Relaxed structures from a DFT study of HCO adsorbed on N-terminated ε-TaN(10-11)

They can include metastable forms and reference structures, such as a clean host or a free molecule. Learned potentials proposed many of the starting structures, and made any amorphous part.

A slab (CHN48OTa48), relaxed in rev-vdW-DF2 with the first 56 atoms held:
99
Lattice="10.7408 0 0 0 10.4199 0 0 0 25" pbc="T T F"
N 3.712 1.023 6
N 9.083 3.628 6
N 3.712 6.233 6
N 9.083 8.838 6
Ta 5.541 0 6.553
Ta 0.17 2.605 6.553
Ta 5.541 5.21 6.553
Ta 0.17 7.815 6.553
Ta 2.224 0 6.961
N 7.594 0.559 6.961
Ta 7.594 2.605 6.961
N 2.224 3.164 6.961
Ta 2.224 5.21 6.961
N 7.594 5.769 6.961
Ta 7.594 7.815 6.961
N 2.224 8.374 6.961
Ta 9.648 0 7.369
Ta 4.277 2.605 7.369
Ta 9.648 5.21 7.369
Ta 4.277 7.815 7.369
N 0.735 1.023 7.922
N 6.106 3.628 7.922
N 0.735 6.233 7.922
N 6.106 8.838 7.922
N 5.292 1.023 8.447
N 10.662 3.628 8.447
N 5.292 6.233 8.447
N 10.662 8.838 8.447
Ta 7.12 0 9
Ta 1.75 2.605 9
Ta 7.12 5.21 9
Ta 1.75 7.815 9
Ta 3.803 0 9.408
N 9.174 0.559 9.408
Ta 9.174 2.605 9.408
N 3.803 3.164 9.408
Ta 3.803 5.21 9.408
N 9.174 5.769 9.408
Ta 9.174 7.815 9.408
N 3.803 8.374 9.408
Ta 0.486 0 9.816
Ta 5.857 2.605 9.816
Ta 0.486 5.21 9.816
Ta 5.857 7.815 9.816
N 2.315 1.023 10.369
N 7.685 3.628 10.369
N 2.315 6.233 10.369
N 7.685 8.838 10.369
N 6.872 1.023 10.894
N 1.501 3.628 10.894
N 6.872 6.233 10.894
N 1.501 8.838 10.894
Ta 8.7 0 11.447
Ta 3.33 2.605 11.447
Ta 8.7 5.21 11.447
Ta 3.33 7.815 11.447
Ta 0.014 7.815 11.844
N 0.013 0.561 11.862
Ta 0.022 2.6 11.863
N 5.38 3.156 11.863
Ta 5.385 5.198 11.861
N 0.012 5.772 11.857
N 5.381 8.356 11.861
Ta 5.397 10.397 11.853
Ta 2.068 0.004 12.274
Ta 7.433 2.596 12.267
Ta 2.063 5.224 12.261
Ta 7.435 7.808 12.261
N 3.919 1.013 12.813
N 9.274 3.63 12.8
N 3.885 6.24 12.805
N 9.27 8.842 12.794
N 8.422 1 13.337
N 3.042 3.612 13.299
N 8.415 6.216 13.325
N 3.05 8.822 13.327
Ta 10.353 0.047 13.939
Ta 4.952 2.585 13.946
Ta 10.348 5.241 13.946
Ta 4.968 7.795 13.937
N 6.984 3.191 14.315
Ta 6.872 5.208 14.26
N 1.595 5.861 14.26
Ta 1.476 7.846 14.255
N 6.997 8.366 14.318
Ta 6.883 10.379 14.251
N 1.659 0.607 14.354
Ta 1.542 2.637 14.405
Ta 9.1 2.649 14.603
Ta 3.673 5.159 14.637
Ta 9.093 7.854 14.592
Ta 3.737 10.399 14.613
N 5.405 0.905 15.145
N 10.693 3.618 15.178
N 5.361 6.13 15.157
N 10.725 8.813 15.163
C 3.707 2.998 15.718
O 2.625 3.889 15.888
H 4.053 2.614 16.689

A slab (CHN48OTa48), relaxed in rev-vdW-DF2 with the first 56 atoms held:
99
Lattice="10.7408 0 0 0 10.4199 0 0 0 25" pbc="T T F"
N 3.712 1.023 6
N 9.083 3.628 6
N 3.712 6.233 6
N 9.083 8.838 6
Ta 5.541 0 6.553
Ta 0.17 2.605 6.553
Ta 5.541 5.21 6.553
Ta 0.17 7.815 6.553
Ta 2.224 0 6.961
N 7.594 0.559 6.961
Ta 7.594 2.605 6.961
N 2.224 3.164 6.961
Ta 2.224 5.21 6.961
N 7.594 5.769 6.961
Ta 7.594 7.815 6.961
N 2.224 8.374 6.961
Ta 9.648 0 7.369
Ta 4.277 2.605 7.369
Ta 9.648 5.21 7.369
Ta 4.277 7.815 7.369
N 0.735 1.023 7.922
N 6.106 3.628 7.922
N 0.735 6.233 7.922
N 6.106 8.838 7.922
N 5.292 1.023 8.447
N 10.662 3.628 8.447
N 5.292 6.233 8.447
N 10.662 8.838 8.447
Ta 7.12 0 9
Ta 1.75 2.605 9
Ta 7.12 5.21 9
Ta 1.75 7.815 9
Ta 3.803 0 9.408
N 9.174 0.559 9.408
Ta 9.174 2.605 9.408
N 3.803 3.164 9.408
Ta 3.803 5.21 9.408
N 9.174 5.769 9.408
Ta 9.174 7.815 9.408
N 3.803 8.374 9.408
Ta 0.486 0 9.816
Ta 5.857 2.605 9.816
Ta 0.486 5.21 9.816
Ta 5.857 7.815 9.816
N 2.315 1.023 10.369
N 7.685 3.628 10.369
N 2.315 6.233 10.369
N 7.685 8.838 10.369
N 6.872 1.023 10.894
N 1.501 3.628 10.894
N 6.872 6.233 10.894
N 1.501 8.838 10.894
Ta 8.7 0 11.447
Ta 3.33 2.605 11.447
Ta 8.7 5.21 11.447
Ta 3.33 7.815 11.447
Ta 0.025 2.582 11.849
Ta 5.375 5.208 11.843
Ta 5.385 10.414 11.843
N 0.009 0.541 11.858
N 5.383 3.17 11.859
N 0.01 5.765 11.854
Ta 0.014 7.806 11.863
N 5.383 8.374 11.857
Ta 7.439 2.613 12.271
Ta 2.059 5.205 12.271
Ta 7.436 7.819 12.274
Ta 2.064 10.418 12.261
N 3.903 1.027 12.793
N 9.29 3.619 12.803
N 3.903 6.234 12.796
N 9.249 8.835 12.806
N 8.415 1.003 13.317
N 3.044 3.603 13.342
N 8.445 6.198 13.33
N 3.045 8.829 13.322
Ta 4.985 2.645 13.935
Ta 10.364 5.172 13.925
Ta 4.974 7.843 13.94
Ta 10.33 10.403 13.931
Ta 6.857 0.019 14.258
N 1.625 0.569 14.316
Ta 1.496 2.575 14.255
N 7.028 3.197 14.342
N 1.626 5.807 14.325
Ta 1.505 7.834 14.256
N 6.961 8.447 14.287
Ta 6.913 5.249 14.413
Ta 3.723 0.045 14.594
Ta 9.085 2.587 14.609
Ta 3.729 5.258 14.604
Ta 9.024 7.775 14.661
N 0.002 8.767 15.136
N 5.361 0.987 15.163
N 10.736 3.518 15.156
N 5.339 6.222 15.188
O 9.749 6.135 15.7
C 8.35 5.898 15.912
H 8.136 5.94 16.993

A slab (CHN48OTa48), relaxed in rev-vdW-DF2 with the first 56 atoms held:
99
Lattice="10.7408 0 0 0 10.4199 0 0 0 25" pbc="T T F"
N 3.712 1.023 6
N 9.083 3.628 6
N 3.712 6.233 6
N 9.083 8.838 6
Ta 5.541 0 6.553
Ta 0.17 2.605 6.553
Ta 5.541 5.21 6.553
Ta 0.17 7.815 6.553
Ta 2.224 0 6.961
N 7.594 0.559 6.961
Ta 7.594 2.605 6.961
N 2.224 3.164 6.961
Ta 2.224 5.21 6.961
N 7.594 5.769 6.961
Ta 7.594 7.815 6.961
N 2.224 8.374 6.961
Ta 9.648 0 7.369
Ta 4.277 2.605 7.369
Ta 9.648 5.21 7.369
Ta 4.277 7.815 7.369
N 0.735 1.023 7.922
N 6.106 3.628 7.922
N 0.735 6.233 7.922
N 6.106 8.838 7.922
N 5.292 1.023 8.447
N 10.662 3.628 8.447
N 5.292 6.233 8.447
N 10.662 8.838 8.447
Ta 7.12 0 9
Ta 1.75 2.605 9
Ta 7.12 5.21 9
Ta 1.75 7.815 9
Ta 3.803 0 9.408
N 9.174 0.559 9.408
Ta 9.174 2.605 9.408
N 3.803 3.164 9.408
Ta 3.803 5.21 9.408
N 9.174 5.769 9.408
Ta 9.174 7.815 9.408
N 3.803 8.374 9.408
Ta 0.486 0 9.816
Ta 5.857 2.605 9.816
Ta 0.486 5.21 9.816
Ta 5.857 7.815 9.816
N 2.315 1.023 10.369
N 7.685 3.628 10.369
N 2.315 6.233 10.369
N 7.685 8.838 10.369
N 6.872 1.023 10.894
N 1.501 3.628 10.894
N 6.872 6.233 10.894
N 1.501 8.838 10.894
Ta 8.7 0 11.447
Ta 3.33 2.605 11.447
Ta 8.7 5.21 11.447
Ta 3.33 7.815 11.447
Ta 0.005 2.602 11.843
Ta 0.015 7.809 11.843
Ta 5.396 10.396 11.849
N 0.012 0.564 11.859
N 5.38 3.16 11.854
Ta 5.384 5.2 11.863
N 0.013 5.769 11.858
N 5.38 8.356 11.858
Ta 2.068 0.007 12.271
Ta 7.429 2.6 12.271
Ta 2.065 5.214 12.274
Ta 7.434 7.813 12.261
N 3.92 1.014 12.803
N 9.273 3.629 12.797
N 3.879 6.23 12.806
N 9.273 8.841 12.793
N 8.415 0.998 13.342
N 3.075 3.593 13.33
N 8.415 6.224 13.322
N 3.044 8.818 13.318
Ta 10.355 0.04 13.935
Ta 4.993 2.567 13.925
Ta 10.345 5.237 13.94
Ta 4.959 7.798 13.932
N 1.658 0.592 14.341
N 6.996 3.202 14.324
Ta 6.875 5.229 14.256
N 1.591 5.841 14.287
Ta 1.487 7.833 14.259
N 6.995 8.384 14.316
Ta 6.867 10.39 14.255
Ta 1.543 2.644 14.414
Ta 9.099 2.653 14.604
Ta 9.093 7.859 14.594
Ta 3.714 10.402 14.609
Ta 3.654 5.171 14.66
N 5.372 6.162 15.136
N 5.367 0.913 15.156
N 10.709 3.616 15.188
N 10.732 8.801 15.163
O 4.381 3.532 15.7
C 2.983 3.288 15.91
H 2.769 3.328 16.991

A slab (CHN48OTa48), relaxed in rev-vdW-DF2 with the first 56 atoms held:
99
Lattice="10.7408 0 0 0 10.4199 0 0 0 25" pbc="T T F"
N 3.712 1.023 6
N 9.083 3.628 6
N 3.712 6.233 6
N 9.083 8.838 6
Ta 5.541 0 6.553
Ta 0.17 2.605 6.553
Ta 5.541 5.21 6.553
Ta 0.17 7.815 6.553
Ta 2.224 0 6.961
N 7.594 0.559 6.961
Ta 7.594 2.605 6.961
N 2.224 3.164 6.961
Ta 2.224 5.21 6.961
N 7.594 5.769 6.961
Ta 7.594 7.815 6.961
N 2.224 8.374 6.961
Ta 9.648 0 7.369
Ta 4.277 2.605 7.369
Ta 9.648 5.21 7.369
Ta 4.277 7.815 7.369
N 0.735 1.023 7.922
N 6.106 3.628 7.922
N 0.735 6.233 7.922
N 6.106 8.838 7.922
N 5.292 1.023 8.447
N 10.662 3.628 8.447
N 5.292 6.233 8.447
N 10.662 8.838 8.447
Ta 7.12 0 9
Ta 1.75 2.605 9
Ta 7.12 5.21 9
Ta 1.75 7.815 9
Ta 3.803 0 9.408
N 9.174 0.559 9.408
Ta 9.174 2.605 9.408
N 3.803 3.164 9.408
Ta 3.803 5.21 9.408
N 9.174 5.769 9.408
Ta 9.174 7.815 9.408
N 3.803 8.374 9.408
Ta 0.486 0 9.816
Ta 5.857 2.605 9.816
Ta 0.486 5.21 9.816
Ta 5.857 7.815 9.816
N 2.315 1.023 10.369
N 7.685 3.628 10.369
N 2.315 6.233 10.369
N 7.685 8.838 10.369
N 6.872 1.023 10.894
N 1.501 3.628 10.894
N 6.872 6.233 10.894
N 1.501 8.838 10.894
Ta 8.7 0 11.447
Ta 3.33 2.605 11.447
Ta 8.7 5.21 11.447
Ta 3.33 7.815 11.447
Ta 0.012 2.599 11.846
Ta 0.02 7.808 11.849
Ta 5.398 10.396 11.846
N 0.011 0.555 11.854
N 5.372 3.155 11.874
Ta 5.383 5.202 11.866
N 0.015 5.765 11.861
N 5.383 8.358 11.856
Ta 7.425 2.603 12.27
Ta 2.071 5.222 12.273
Ta 7.439 7.806 12.258
Ta 2.069 10.417 12.269
N 3.924 1.015 12.82
N 9.272 3.628 12.794
N 3.889 6.254 12.785
N 9.273 8.838 12.793
N 8.422 1.007 13.334
N 3.03 3.617 13.338
N 8.424 6.215 13.323
N 3.062 8.83 13.351
Ta 10.347 0.035 13.928
Ta 10.355 5.237 13.938
Ta 4.972 7.809 13.929
Ta 4.981 2.594 13.956
Ta 6.902 10.367 14.238
N 1.614 0.573 14.31
Ta 1.471 2.608 14.328
N 6.992 3.204 14.32
Ta 6.879 5.223 14.26
N 1.625 5.834 14.311
Ta 1.481 7.833 14.266
N 7.004 8.353 14.317
Ta 3.739 0.024 14.617
Ta 9.087 2.651 14.596
Ta 9.097 7.845 14.592
Ta 3.688 5.174 14.657
N 5.467 0.924 15.123
N 5.369 6.153 15.147
N 10.719 3.595 15.175
N 10.73 8.808 15.16
O 3.233 2.175 15.472
C 3.877 3.407 15.857
H 4.453 3.243 16.782
